Relaxed crystal structures

LiBeSb (P63mc), relaxed in HSE06:
{"group": "P6_3mc", "cell": {"a": 4.147, "c": 6.716}, "sites": [["Li", "2a", 0, 0, 0], ["Be", "2b", "1/3", "2/3", 0.1471], ["Sb", "2b", "1/3", "2/3", 0.7632]]}

Li2MgCdSb2 (P-4m2), relaxed in HSE06:
{"group": "P-4m2", "cell": {"a": 4.708, "c": 6.644}, "sites": [["Mg", "1a", 0, 0, 0], ["Cd", "1c", 0.5, 0.5, 0.5], ["Li", "1b", 0.5, 0.5, 0], ["Li", "1d", 0, 0, 0.5], ["Sb", "2g", 0, 0.5, 0.245]]}

Li2MgZnSb2 (Pmc21), relaxed in HSE06:
{"group": "Pmc2_1", "cell": {"a": 4.576, "b": 7.871, "c": 7.378}, "sites": [["Li", "2a", 0, 0.0013, -0.0398], ["Li", "2b", 0.5, 0.4872, 0], ["Zn", "2a", 0, 0.3336, 0.1916], ["Mg", "2b", 0.5, 0.835, 0.2018], ["Sb", "2a", 0, 0.3419, 0.8201], ["Sb", "2b", 0.5, 0.8205, 0.8123]]}

Li3Zn3Sb2As (Imm2), relaxed in HSE06:
{"group": "Imm2", "cell": {"a": 4.404, "b": 13.182, "c": 6.225}, "sites": [["As", "2a", 0, 0, 0], ["Sb", "4d", 0, 0.3339, -0.0022], ["Zn", "2b", 0, 0.5, 0.2609], ["Zn", "4d", 0, 0.1591, 0.2411], ["Li", "2b", 0, 0.5, 0.7277], ["Li", "4d", 0, 0.1575, 0.7592]]}

Li3MgZn2Sb3 (Imm2), relaxed in HSE06:
{"group": "Imm2", "cell": {"a": 4.585, "b": 13.679, "c": 6.436}, "sites": [["Mg", "2a", 0, 0, 0], ["Zn", "4d", 0, 0.3319, 0.0017], ["Li", "2a", 0, 0, 0.5002], ["Li", "4d", 0, 0.3323, 0.5057], ["Sb", "2b", 0, 0.5, 0.2389], ["Sb", "4d", 0, 0.1703, 0.2567]]}

KZnSb (P4/nmm), relaxed in HSE06:
{"group": "P4/nmm", "origin": 2, "cell": {"a": 4.636, "c": 8.154}, "sites": [["Zn", "2a", 0.75, 0.25, 0], ["Sb", "2c", 0.25, 0.25, 0.1926], ["K", "2c", 0.25, 0.25, 0.6602]]}
